Relaxed structures from a DFT study of these cases:
- W (Im-3m)
- pseudomorphic W on V(100)

They can include metastable forms and reference structures, such as a clean host or a free molecule. Learned potentials proposed many of the starting structures, and made any amorphous part.

Whole layers (V10W, net moment 0.7 μB), relaxed in r2SCAN+rVV10 with the first 2 atoms held:
11
Lattice="2.9752 0 0 0 2.9752 0 0 0 35.4" pbc="T T F"
V 0 0 2
V 1.488 1.488 3.488
V 2.971 0 4.963
V 1.471 1.488 6.482
V 2.941 0 7.943
V 1.437 1.488 9.439
V 2.919 0 10.945
V 1.446 1.488 12.392
V 2.973 0 13.915
V 1.543 1.488 15.412
W 0.166 0 16.829

Whole layers (V10W), relaxed in PBEsol with the first 2 atoms held:
11
Lattice="2.9587 0 0 0 2.9587 0 0 0 35.2035" pbc="T T F"
V 0 0 1.989
V 1.479 1.479 3.468
V 2.958 0 4.904
V 1.477 1.48 6.43
V 2.954 0.002 7.881
V 1.473 1.482 9.367
V 2.952 0.004 10.869
V 1.473 1.484 12.301
V 2.954 0.005 13.826
V 1.476 1.486 15.309
W 2.958 0.008 16.73

Whole layers (V10W), relaxed in rev-vdW-DF2 with the first 2 atoms held:
11
Lattice="2.976 0 0 0 2.976 0 0 0 35.4096" pbc="T T F"
V 0 0 2
V 1.488 1.488 3.489
V 2.975 0 4.934
V 1.481 1.488 6.469
V 2.96 0 7.929
V 1.464 1.488 9.422
V 2.954 0 10.932
V 1.482 1.488 12.375
V 0.027 0 13.905
V 1.558 1.488 15.399
W 0.144 0 16.832

Whole layers (V10W, net moment 0.5 μB), relaxed in RPBE with the first 2 atoms held:
11
Lattice="3.0213 0 0 0 3.0213 0 0 0 35.9483" pbc="T T F"
V 0 0 2.031
V 1.511 1.511 3.542
V 0 0 5.018
V 1.511 1.511 6.566
V 0 0 8.051
V 1.51 1.511 9.569
V 3.02 0 11.101
V 1.51 1.511 12.566
V 0.003 0 14.113
V 1.514 1.511 15.636
W 0 0 17.051

Whole layers (V10W2), relaxed in r2SCAN+rVV10 with the first 2 atoms held:
12
Lattice="2.9752 0 0 0 2.9752 0 0 0 35.4" pbc="T T F"
V 0 0 2
V 1.488 1.488 3.488
V 0.003 0 4.962
V 1.496 1.488 6.48
V 0.015 0 7.953
V 1.508 1.488 9.43
V 0.021 0 10.93
V 1.506 1.488 12.419
V 0.013 0 13.881
V 1.498 1.488 15.419
W 0.008 0 16.987
W 1.493 1.488 18.561

Whole layers (V10W2), relaxed in PBEsol with the first 2 atoms held:
12
Lattice="2.9587 0 0 0 2.9587 0 0 0 35.2035" pbc="T T F"
V 0 0 1.989
V 1.479 1.479 3.468
V 0 0 4.903
V 1.479 1.479 6.426
V 0 0 7.889
V 1.479 1.479 9.358
V 0.001 2.958 10.852
V 1.481 1.479 12.332
V 0.003 2.958 13.786
V 1.483 1.479 15.312
W 0.005 2.958 16.876
W 1.484 1.479 18.464

Whole layers (V10W2), relaxed in rev-vdW-DF2 with the first 2 atoms held:
12
Lattice="2.976 0 0 0 2.976 0 0 0 35.4096" pbc="T T F"
V 0 0 2
V 1.488 1.488 3.489
V 0.002 0 4.933
V 1.495 1.488 6.465
V 0.013 0 7.937
V 1.506 1.488 9.414
V 0.02 0 10.916
V 1.508 1.488 12.406
V 0.018 0 13.869
V 1.505 1.488 15.403
W 0.015 0 16.978
W 1.501 1.488 18.575

Whole layers (V10W2, net moment 0.4 μB), relaxed in RPBE with the first 2 atoms held:
12
Lattice="3.0213 0 0 0 3.0213 0 0 0 35.9483" pbc="T T F"
V 0 0 2.031
V 1.511 1.511 3.542
V 3.021 3.02 5.017
V 1.509 1.508 6.564
V 3.019 3.018 8.061
V 1.508 1.506 9.561
V 3.018 3.015 11.084
V 1.507 1.504 12.599
V 3.018 3.014 14.079
V 1.507 1.503 15.635
W 3.017 3.013 17.232
W 1.507 1.502 18.803

Whole layers (V10W3, net moment 1.1 μB), relaxed in r2SCAN+rVV10 with the first 2 atoms held:
13
Lattice="2.9752 0 0 0 2.9752 0 0 0 35.4" pbc="T T F"
V 0 0 2
V 1.488 1.488 3.488
V 0.003 0 4.963
V 1.495 1.488 6.476
V 0.011 0 7.948
V 1.502 1.488 9.438
V 0.016 0 10.922
V 1.503 1.488 12.4
V 0.015 0 13.911
V 1.503 1.488 15.391
W 0.015 0 16.959
W 1.503 1.488 18.642
W 0.015 0 20.241

Whole layers (V10W3), relaxed in PBEsol with the first 2 atoms held:
13
Lattice="2.9587 0 0 0 2.9587 0 0 0 35.2035" pbc="T T F"
V 0 0 1.989
V 1.479 1.479 3.468
V 2.957 2.958 4.904
V 1.476 1.478 6.426
V 2.954 2.957 7.887
V 1.473 1.478 9.367
V 2.952 2.957 10.847
V 1.472 1.477 12.315
V 2.95 2.956 13.817
V 1.47 1.477 15.288
W 2.949 2.956 16.849
W 1.47 1.477 18.543
W 2.949 2.956 20.153

Whole layers (V10W3), relaxed in rev-vdW-DF2 with the first 2 atoms held:
13
Lattice="2.976 0 0 0 2.976 0 0 0 35.4096" pbc="T T F"
V 0 0 2.001
V 1.488 1.488 3.489
V 0 0 4.935
V 1.489 1.488 6.465
V 0.004 0 7.934
V 1.494 1.488 9.423
V 0.008 0 10.912
V 1.497 1.488 12.387
V 0.009 0 13.899
V 1.497 1.488 15.379
W 0.009 0 16.948
W 1.496 1.488 18.654
W 0.008 0 20.273

Whole layers (V10W3, net moment 0.5 μB), relaxed in RPBE with the first 2 atoms held:
13
Lattice="3.0213 0 0 0 3.0213 0 0 0 35.9483" pbc="T T F"
V 0 0 2.031
V 1.511 1.511 3.542
V 0.001 0 5.018
V 1.514 1.511 6.562
V 0.006 0 8.056
V 1.519 1.511 9.569
V 0.01 0 11.078
V 1.522 1.511 12.579
V 0.011 0 14.111
V 1.522 1.511 15.613
W 0.011 0 17.196
W 1.521 1.511 18.899
W 0.011 0 20.5

Whole layers (V10W, net moment 2 μB), relaxed in r2SCAN+rVV10 with the first 2 atoms held:
11
Lattice="2.9752 0 0 0 2.9752 0 0 0 35.4" pbc="T T F"
V 0 0 2
V 1.488 1.488 3.488
V 2.974 0 4.965
V 1.484 1.488 6.476
V 2.969 0 7.947
V 1.48 1.488 9.439
V 2.969 0 10.925
V 1.484 1.488 12.402
V 2.973 0 13.92
W 1.486 1.488 15.498
V 2.974 0 16.99

Whole layers (V10W, net moment 0.6 μB), relaxed in PBEsol with the first 2 atoms held:
11
Lattice="2.9587 0 0 0 2.9587 0 0 0 35.2035" pbc="T T F"
V 0 0 1.989
V 1.479 1.479 3.468
V 2.957 0 4.904
V 1.473 1.479 6.428
V 2.949 0 7.882
V 1.468 1.479 9.364
V 2.947 0 10.858
V 1.468 1.479 12.303
V 2.946 0 13.819
W 1.465 1.479 15.393
V 2.942 0 16.829

Whole layers (V10W, net moment 0.6 μB), relaxed in rev-vdW-DF2 with the first 2 atoms held:
11
Lattice="2.976 0 0 0 2.976 0 0 0 35.4096" pbc="T T F"
V 0 0 2
V 1.488 1.488 3.489
V 2.976 0 4.935
V 1.488 1.488 6.467
V 0.001 0 7.929
V 1.49 1.488 9.42
V 0.003 0 10.922
V 1.49 1.488 12.377
V 0.001 0 13.9
W 1.487 1.488 15.486
V 2.972 0 16.934

Whole layers (V10W, net moment 1.3 μB), relaxed in RPBE with the first 2 atoms held:
11
Lattice="3.0213 0 0 0 3.0213 0 0 0 35.9483" pbc="T T F"
V 0 0 2.031
V 1.511 1.511 3.542
V 3.021 0 5.019
V 1.507 1.511 6.564
V 3.015 0 8.052
V 1.504 1.511 9.567
V 3.015 0 11.086
V 1.504 1.511 12.568
V 3.015 0 14.112
W 1.503 1.511 15.709
V 3.013 0 17.169
